Relaxed structures: P63mc MoN(11-20) on I4/mcm TiSb2(110)

1 cell of MoN(11-20) on 2 of TiSb2(110), with [0001] along [1-1-1]; the film is strained by +1.4% and −3.8% in the plane and +1.6% along its normal. The learned potential PET-MAD placed the film on the substrate, for up to three pairs of terminations. DFT then relaxed up to 6 Å on each side of the interface, with the rest of the substrate held and the rest of the film rigid, and the same atoms of each slab alone.

The interface (40 Mo, 40 N, 24 Sb and 12 Ti atoms), relaxed in r2SCAN+rVV10:
116
Lattice="5.5371 0 0 0.5059 9.8653 0 0 0 43.2" pbc="T T F"
Sb 4.809 0.448 7.495
Sb 2.224 2.032 7.497
Sb 2.294 5.381 7.495
Sb 5.246 6.965 7.497
Sb 5.043 3.709 8.787
Sb 2.528 8.642 8.787
Ti 0.753 1.233 9.873
Ti 2.268 3.698 9.873
Ti 3.775 6.166 9.873
Ti 5.289 8.631 9.873
Sb 3.525 1.234 10.714
Sb 1.009 6.167 10.714
Sb 0.721 2.95 12.2
Sb 3.812 4.449 12.2
Sb 3.742 7.883 12.2
Sb 1.296 9.381 12.2
Sb 3.524 1.233 13.635
Sb 1.008 6.166 13.635
Ti 0.755 1.233 14.561
Ti 2.266 3.7 14.561
Ti 3.777 6.166 14.561
Ti 5.288 8.632 14.561
Sb 2.549 8.669 15.476
Sb 5.091 3.69 15.595
Sb 4.722 0.592 16.802
Sb 2.408 5.559 16.832
Sb 2.039 1.978 16.983
Sb 5.253 6.677 16.969
Sb 2.568 8.847 18.447
Ti 0.837 4.332 18.666
Ti 5.34 8.664 18.86
Sb 3.876 3.196 19.122
Ti 3.792 6.094 19.517
Ti 0.92 1.633 19.732
Sb 1.113 6.718 20.346
Sb 3.824 0.4 20.679
Mo 5.404 4.246 21.204
Mo 2.53 4.024 21.405
N 3.913 5.628 21.421
N 0.963 2.427 21.466
Mo 2.434 1.627 22.705
N 3.978 3.158 22.712
Mo 5.368 6.513 22.819
Mo 5.207 1.437 22.935
N 1.087 4.799 22.86
Mo 2.615 6.343 22.892
N 1.561 9.797 22.949
N 4.052 8.022 22.972
Mo 5.563 8.954 24.002
Mo 2.539 3.946 24.068
N 3.684 0.72 24.236
N 1.235 7.251 24.239
N 1.147 2.31 24.262
Mo 5.293 3.93 24.341
N 4.004 5.588 24.26
Mo 2.787 8.904 24.318
Mo 5.172 1.58 25.607
Mo 2.656 6.564 25.609
N 3.737 3.125 25.677
N 1.301 4.749 25.668
Mo 5.392 6.285 25.746
N 4.248 8.077 25.696
N 1.281 9.666 25.715
Mo 2.37 1.354 25.781
Mo 5.273 3.946 26.956
Mo 2.785 8.877 26.987
N 3.792 0.648 27.129
N 0.979 2.268 27.148
N 3.916 5.589 27.138
N 1.357 7.191 27.123
Mo 2.505 3.912 27.279
Mo 5.556 8.834 27.292
Mo 2.412 1.577 28.5
Mo 5.408 6.519 28.508
N 3.997 3.121 28.582
N 1.027 4.732 28.602
N 3.969 8.057 28.585
N 1.552 9.653 28.597
Mo 5.141 1.338 28.68
Mo 2.599 6.257 28.679
Mo 2.537 3.95 29.903
Mo 5.523 8.87 29.891
N 1.104 2.258 30.036
N 4.045 5.581 30.042
N 3.663 0.656 30.051
N 1.232 7.201 30.06
Mo 5.303 3.901 30.204
Mo 2.758 8.844 30.192
Mo 5.151 1.524 31.422
Mo 2.664 6.514 31.437
N 3.736 3.105 31.497
N 1.288 4.721 31.504
N 4.249 8.042 31.494
N 1.285 9.636 31.518
Mo 2.362 1.293 31.555
Mo 5.415 6.292 31.566
Mo 2.775 8.832 32.835
N 1.047 2.253 32.921
Mo 5.282 3.913 32.869
N 3.891 5.534 32.908
N 3.796 0.589 32.966
Mo 2.494 3.89 33.014
N 1.297 7.188 32.968
Mo 5.538 8.794 33.334
Mo 5.331 6.344 34.221
Mo 2.392 1.478 34.271
N 3.891 3.028 34.325
N 3.986 7.916 34.307
N 1.516 9.711 34.294
Mo 5.313 1.466 34.354
Mo 2.699 6.261 34.397
N 1.147 4.782 34.471
Mo 2.513 3.798 35.594
Mo 5.25 3.826 35.607
N 3.968 5.407 35.695
N 1.1 2.316 35.768

The strained slab of P63mc MoN(11-20) alone (40 Mo and 40 N atoms), relaxed in r2SCAN+rVV10:
80
Lattice="5.5371 0 0 0.5059 9.8653 0 0 0 28" pbc="T T F"
N 3.856 5.521 6.844
N 1.002 2.42 6.878
Mo 2.414 3.833 6.931
Mo 5.229 4.178 6.91
Mo 2.38 1.633 8.133
N 3.95 3.084 8.156
N 1.187 4.842 8.184
Mo 5.277 6.363 8.218
Mo 5.195 1.406 8.337
Mo 2.623 6.368 8.336
N 4.078 8 8.332
N 1.539 9.768 8.314
Mo 5.52 8.937 9.342
Mo 2.516 3.913 9.524
N 3.673 0.68 9.635
N 1.199 7.237 9.631
N 1.137 2.299 9.686
Mo 5.28 3.948 9.669
N 3.966 5.565 9.687
Mo 2.748 8.857 9.722
Mo 5.159 1.542 10.989
Mo 2.644 6.541 11.011
N 3.734 3.097 11.085
N 1.295 4.732 11.071
N 4.232 8.055 11.078
N 1.272 9.658 11.108
Mo 2.358 1.333 11.173
Mo 5.395 6.273 11.161
Mo 5.263 3.934 12.371
Mo 2.765 8.851 12.382
N 3.778 0.629 12.531
N 0.964 2.249 12.55
N 3.902 5.57 12.54
N 1.342 7.172 12.525
Mo 2.49 3.892 12.681
Mo 5.542 8.814 12.694
Mo 2.397 1.558 13.902
Mo 5.394 6.5 13.91
N 3.982 3.102 13.985
N 1.012 4.713 14.004
N 3.954 8.038 13.987
N 1.537 9.634 13.999
Mo 5.126 1.319 14.082
Mo 2.584 6.238 14.081
Mo 2.522 3.931 15.305
Mo 5.508 8.851 15.293
N 1.089 2.239 15.438
N 4.031 5.562 15.444
N 3.649 0.637 15.453
N 1.217 7.182 15.462
Mo 5.288 3.882 15.607
Mo 2.743 8.825 15.594
Mo 5.136 1.504 16.824
Mo 2.65 6.495 16.839
N 3.722 3.086 16.899
N 1.274 4.702 16.906
N 4.234 8.023 16.896
N 1.27 9.616 16.92
Mo 2.347 1.273 16.958
Mo 5.401 6.273 16.968
Mo 2.76 8.813 18.237
N 1.032 2.234 18.323
Mo 5.267 3.893 18.271
N 3.876 5.514 18.31
N 3.782 0.57 18.368
Mo 2.479 3.871 18.416
N 1.282 7.169 18.37
Mo 5.524 8.774 18.736
Mo 5.317 6.324 19.623
Mo 2.378 1.459 19.673
N 3.876 3.009 19.727
N 3.971 7.897 19.709
N 1.501 9.691 19.695
Mo 5.298 1.447 19.756
Mo 2.684 6.242 19.799
N 1.133 4.763 19.873
Mo 2.498 3.779 20.996
Mo 5.236 3.807 21.009
N 3.954 5.388 21.097
N 1.085 2.297 21.17

The interface (40 Mo, 40 N, 24 Sb and 12 Ti atoms), relaxed in r2SCAN+rVV10:
116
Lattice="5.5371 0 0 0.5059 9.8653 0 0 0 40.96" pbc="T T F"
Sb 4.809 0.448 6.763
Sb 2.224 2.032 6.765
Sb 2.294 5.381 6.763
Sb 5.246 6.965 6.765
Sb 5.043 3.709 8.055
Sb 2.528 8.642 8.055
Ti 0.753 1.233 9.14
Ti 2.268 3.698 9.141
Ti 3.775 6.166 9.14
Ti 5.289 8.631 9.141
Sb 3.525 1.234 9.982
Sb 1.009 6.167 9.982
Sb 0.721 2.95 11.469
Sb 3.812 4.449 11.469
Sb 3.742 7.883 11.469
Sb 1.296 9.381 11.469
Sb 3.524 1.233 12.903
Sb 1.008 6.166 12.903
Ti 0.755 1.233 13.829
Ti 2.266 3.7 13.829
Ti 3.777 6.166 13.829
Ti 5.288 8.632 13.829
Sb 5 3.667 14.735
Sb 2.524 8.633 14.66
Sb 2.181 5.452 16.063
Sb 5.324 7.03 16.176
Sb 4.886 0.375 16.25
Sb 2.367 1.971 16.258
Sb 4.774 4.17 17.604
Ti 2.109 3.942 18.484
Sb 3.063 8.727 18.777
Sb 5.585 2.093 19.292
Ti 5.815 9.264 19.303
Sb 1.163 6.285 19.37
Ti 2.845 1.487 19.611
Ti 3.971 6.01 19.934
Mo 1.3 3.706 21.225
N 5.443 0.045 21.291
Mo 3.998 3.275 21.347
N 5.202 5.058 21.271
Mo 4.364 8.543 21.347
N 2.369 1.85 21.416
Mo 1.597 8.165 21.356
N 3.116 6.756 21.475
Mo 3.945 0.986 22.507
Mo 1.385 5.861 22.54
N 5.434 2.629 22.729
N 2.692 4.24 22.761
N 5.621 7.545 22.756
N 2.974 9.199 22.753
Mo 1.147 0.949 22.896
Mo 4.183 5.863 22.951
Mo 4.08 3.515 24.128
N 5.113 0.151 24.168
N 2.703 1.722 24.174
N 5.675 5.059 24.193
N 2.684 6.67 24.203
Mo 1.533 8.479 24.15
Mo 1.272 3.286 24.287
Mo 4.276 8.236 24.258
Mo 1.139 0.922 25.468
Mo 4.182 5.864 25.506
N 2.76 4.175 25.647
N 5.687 7.503 25.631
N 5.343 2.577 25.661
N 2.901 9.123 25.674
Mo 3.912 0.921 25.797
Mo 1.418 5.845 25.792
Mo 1.277 3.503 27.014
Mo 4.324 8.426 27.006
N 5.403 0.105 27.088
N 2.432 1.716 27.108
N 5.375 5.041 27.09
N 2.958 6.637 27.103
Mo 4.005 3.241 27.185
Mo 1.516 8.188 27.186
Mo 3.943 0.934 28.409
Mo 1.391 5.854 28.397
N 5.451 2.565 28.548
N 3.016 9.108 28.542
N 2.637 4.185 28.566
N 5.575 7.506 28.557
Mo 1.172 0.885 28.71
Mo 4.164 5.828 28.698
Mo 4.094 3.479 29.913
Mo 1.526 8.403 29.921
N 5.151 0.101 29.98
N 2.691 1.699 30.01
N 5.626 5.027 29.976
N 2.695 6.63 30.013
Mo 4.264 8.208 30.133
Mo 1.301 3.293 30.163
Mo 1.129 0.912 31.337
Mo 4.183 5.851 31.361
Mo 3.894 0.801 31.509
N 5.284 2.555 31.481
N 2.796 4.124 31.499
Mo 1.399 5.727 31.486
N 5.742 7.468 31.477
N 2.878 9.078 31.507
Mo 1.283 3.357 32.846
Mo 4.309 8.284 32.849
N 5.344 0.025 32.852
N 2.59 1.716 32.911
N 5.435 4.96 32.879
N 2.812 6.646 32.862
Mo 4.05 3.333 33.208
Mo 1.54 8.265 33.286
Mo 3.939 0.804 34.123
Mo 1.165 0.882 34.144
Mo 1.38 5.765 34.092
Mo 4.156 5.851 34.17
N 5.4 2.387 34.33
N 2.705 4.287 34.345
N 5.56 7.32 34.358
N 3.034 9.204 34.371

The strained slab of P63mc MoN(11-20) alone (40 Mo and 40 N atoms), relaxed in r2SCAN+rVV10:
80
Lattice="5.5371 0 0 0.5059 9.8653 0 0 0 26.88" pbc="T T F"
N 1.861 1.723 6.94
N 4.741 4.775 6.921
N 2.148 6.659 6.92
N 5.041 9.714 6.939
Mo 3.366 3.34 7.149
Mo 3.53 8.065 7.125
Mo 0.609 3.222 7.153
Mo 0.752 8.222 7.18
Mo 3.208 0.788 8.03
Mo 0.684 5.708 7.995
N 2.31 9.065 8.334
N 4.629 2.37 8.353
N 1.935 4.114 8.409
Mo 3.457 5.721 8.441
N 4.957 7.311 8.41
Mo 0.435 0.787 8.461
N 1.987 1.577 9.774
Mo 0.548 3.137 9.839
Mo 3.35 3.345 9.774
N 4.912 4.891 9.767
N 1.985 6.532 9.771
Mo 3.563 8.071 9.836
Mo 0.816 8.297 9.771
N 4.915 9.847 9.771
Mo 0.429 0.774 11.077
Mo 3.457 5.713 11.083
N 4.976 7.368 11.232
N 4.626 2.43 11.267
N 2.023 4.011 11.254
N 2.187 8.962 11.28
Mo 3.199 0.763 11.382
Mo 0.688 5.684 11.386
Mo 0.556 3.35 12.625
Mo 3.603 8.273 12.617
N 1.711 1.563 12.719
N 4.654 4.888 12.701
N 2.237 6.484 12.714
N 5.188 9.817 12.699
Mo 3.284 3.088 12.796
Mo 0.795 8.035 12.797
Mo 3.222 0.781 14.02
Mo 0.67 5.701 14.008
N 4.73 2.412 14.159
N 1.916 4.032 14.177
N 4.854 7.353 14.168
N 2.295 8.955 14.153
Mo 0.451 0.732 14.321
Mo 3.443 5.675 14.309
Mo 3.373 3.326 15.524
Mo 0.805 8.251 15.532
N 1.97 1.546 15.621
N 4.905 4.874 15.587
N 1.974 6.477 15.624
N 4.936 9.814 15.591
Mo 3.543 8.055 15.744
Mo 0.58 3.14 15.774
Mo 0.408 0.759 16.948
Mo 3.462 5.699 16.972
Mo 3.173 0.648 17.12
N 4.563 2.402 17.092
N 2.075 3.971 17.11
Mo 0.678 5.574 17.097
N 5.021 7.315 17.088
N 2.157 8.925 17.118
N 1.869 1.563 18.522
Mo 0.562 3.204 18.457
N 4.714 4.807 18.49
N 2.091 6.493 18.473
Mo 3.589 8.131 18.46
N 5.129 9.738 18.463
Mo 3.329 3.18 18.819
Mo 0.819 8.112 18.897
Mo 3.218 0.65 19.734
Mo 0.659 5.612 19.703
Mo 0.444 0.729 19.755
Mo 3.435 5.697 19.781
N 4.679 2.234 19.941
N 1.984 4.134 19.956
N 4.839 7.167 19.969
N 2.313 9.051 19.982

The interface (40 Mo, 40 N, 24 Sb and 12 Ti atoms), relaxed in r2SCAN+rVV10:
116
Lattice="5.5371 0 0 0.5059 9.8653 0 0 0 40.96" pbc="T T F"
Sb 4.809 0.448 6.774
Sb 2.224 2.032 6.776
Sb 2.294 5.381 6.774
Sb 5.246 6.965 6.776
Sb 5.043 3.709 8.065
Sb 2.528 8.642 8.065
Ti 0.753 1.233 9.151
Ti 2.268 3.698 9.151
Ti 3.775 6.166 9.151
Ti 5.289 8.631 9.151
Sb 3.525 1.234 9.992
Sb 1.009 6.167 9.992
Sb 0.721 2.95 11.479
Sb 3.812 4.449 11.479
Sb 3.742 7.883 11.479
Sb 1.296 9.381 11.479
Sb 3.524 1.233 12.913
Sb 1.008 6.166 12.913
Ti 0.755 1.233 13.84
Ti 2.266 3.7 13.84
Ti 3.777 6.166 13.84
Ti 5.288 8.632 13.84
Sb 2.513 8.625 14.681
Sb 5.034 3.692 14.771
Sb 2.292 5.475 16.133
Sb 4.724 0.412 16.157
Sb 2.244 1.921 16.157
Sb 5.355 6.998 16.173
Sb 5.074 3.757 17.882
Sb 2.548 8.652 18.281
Ti 2.327 3.745 18.387
Ti 5.336 8.675 18.569
Ti 1.028 1.401 19.488
Sb 3.814 1.502 19.452
Sb 0.97 5.969 19.453
Ti 3.819 6.024 19.555
Mo 5.09 3.839 21.003
Mo 2.596 8.775 21.11
Mo 2.265 3.445 21.184
N 3.69 0.327 21.273
N 0.646 2.026 21.271
N 3.59 5.255 21.284
N 1.298 6.973 21.311
Mo 5.309 8.37 21.335
Mo 2.142 1.109 22.405
Mo 5.159 6.125 22.448
N 3.695 2.812 22.598
N 0.896 4.42 22.583
N 3.77 7.753 22.649
N 1.237 9.338 22.607
Mo 4.918 1.136 22.811
Mo 2.395 6.041 22.81
Mo 2.33 3.716 23.964
Mo 5.298 8.635 23.985
N 3.376 0.348 24.08
N 0.948 1.926 24.071
N 3.883 5.271 24.082
N 0.946 6.878 24.1
Mo 5.069 3.512 24.165
Mo 2.512 8.477 24.196
Mo 4.915 1.206 25.426
Mo 2.423 6.108 25.42
N 3.51 2.792 25.525
N 1.032 4.379 25.515
N 3.987 7.708 25.524
N 1.076 9.329 25.551
Mo 2.116 1.017 25.66
Mo 5.176 5.976 25.67
Mo 5.036 3.596 26.825
Mo 2.556 8.542 26.837
N 3.559 0.307 26.977
N 0.745 1.927 26.995
N 3.683 5.248 26.985
N 1.123 6.85 26.971
Mo 2.271 3.571 27.126
Mo 5.322 8.492 27.139
Mo 2.178 1.236 28.347
N 3.763 2.78 28.43
N 0.793 4.391 28.45
Mo 5.174 6.178 28.355
N 3.735 7.716 28.432
N 1.318 9.312 28.444
Mo 4.907 0.997 28.527
Mo 2.365 5.916 28.526
Mo 2.294 3.6 29.772
Mo 5.286 8.526 29.766
N 3.429 0.306 29.888
N 0.851 1.899 29.887
N 3.809 5.237 29.872
N 1.006 6.835 29.905
Mo 5.057 3.546 30.074
Mo 2.514 8.479 30.06
Mo 4.916 1.183 31.283
Mo 2.425 6.11 31.293
Mo 2.115 0.982 31.367
N 3.485 2.764 31.368
N 1.055 4.341 31.382
Mo 5.168 5.92 31.353
N 3.996 7.679 31.37
N 1.061 9.289 31.393
N 3.559 0.235 32.742
Mo 5.042 3.552 32.71
N 1.02 6.859 32.749
Mo 2.53 8.482 32.724
N 0.843 1.938 32.794
N 3.682 5.166 32.779
Mo 2.275 3.552 33.107
Mo 5.302 8.481 33.169
Mo 2.172 1.025 34.013
Mo 4.935 1.093 34.009
Mo 5.143 5.996 33.987
Mo 2.377 6.058 34.039
N 3.633 2.602 34.215
N 0.917 4.499 34.231
N 3.776 7.533 34.246
N 1.272 9.42 34.249

The strained slab of P63mc MoN(11-20) alone (40 Mo and 40 N atoms), relaxed in r2SCAN+rVV10:
80
Lattice="5.5371 0 0 0.5059 9.8653 0 0 0 26.88" pbc="T T F"
N 1.004 6.967 6.936
N 3.417 0.23 7.021
N 0.729 2.102 7.024
N 3.597 5.189 6.968
Mo 2.195 3.495 7.123
Mo 4.968 3.818 7.053
Mo 2.421 8.251 7.123
Mo 5.181 8.611 7.186
Mo 2.149 1.238 8.175
Mo 5.132 6.032 8.157
N 3.734 2.803 8.345
N 1.325 9.419 8.307
Mo 4.893 1.079 8.373
N 0.934 4.465 8.423
N 3.91 7.704 8.43
Mo 2.367 6.088 8.458
Mo 2.278 3.517 9.697
Mo 5.303 8.677 9.743
N 3.379 0.359 9.787
N 0.877 1.928 9.817
N 3.766 5.251 9.808
N 0.926 6.898 9.818
Mo 5.039 3.597 9.934
Mo 2.505 8.486 9.879
Mo 4.921 1.191 11.118
Mo 2.427 6.205 11.179
N 3.523 2.772 11.28
N 1.066 4.39 11.255
N 4.008 7.737 11.25
N 1.081 9.324 11.295
Mo 2.133 1.048 11.384
Mo 5.164 5.937 11.355
Mo 5.025 3.592 12.559
Mo 2.545 8.538 12.571
N 3.547 0.303 12.71
N 0.733 1.923 12.728
N 3.671 5.243 12.719
N 1.112 6.845 12.704
Mo 2.26 3.566 12.859
Mo 5.311 8.488 12.872
Mo 2.167 1.231 14.081
Mo 5.163 6.174 14.089
N 3.752 2.775 14.163
N 0.781 4.387 14.183
N 3.724 7.712 14.165
N 1.307 9.307 14.178
Mo 4.896 0.993 14.26
Mo 2.354 5.911 14.26
Mo 2.282 3.595 15.505
Mo 5.275 8.521 15.5
N 3.417 0.302 15.622
N 0.84 1.895 15.62
N 3.798 5.233 15.605
N 0.995 6.83 15.638
Mo 5.045 3.542 15.808
Mo 2.503 8.475 15.793
Mo 4.905 1.178 17.016
Mo 2.414 6.105 17.026
Mo 2.104 0.977 17.101
N 3.473 2.759 17.101
N 1.044 4.337 17.115
Mo 5.157 5.915 17.087
N 3.984 7.675 17.104
N 1.05 9.284 17.126
Mo 5.031 3.547 18.444
N 3.548 0.231 18.476
N 0.832 1.933 18.528
N 3.67 5.162 18.512
N 1.009 6.854 18.482
Mo 2.519 8.477 18.458
Mo 2.263 3.548 18.841
Mo 5.29 8.476 18.902
Mo 2.16 1.02 19.747
Mo 4.924 1.089 19.742
Mo 5.132 5.992 19.72
Mo 2.365 6.053 19.772
N 3.622 2.597 19.948
N 0.906 4.494 19.964
N 3.764 7.529 19.98
N 1.261 9.416 19.983
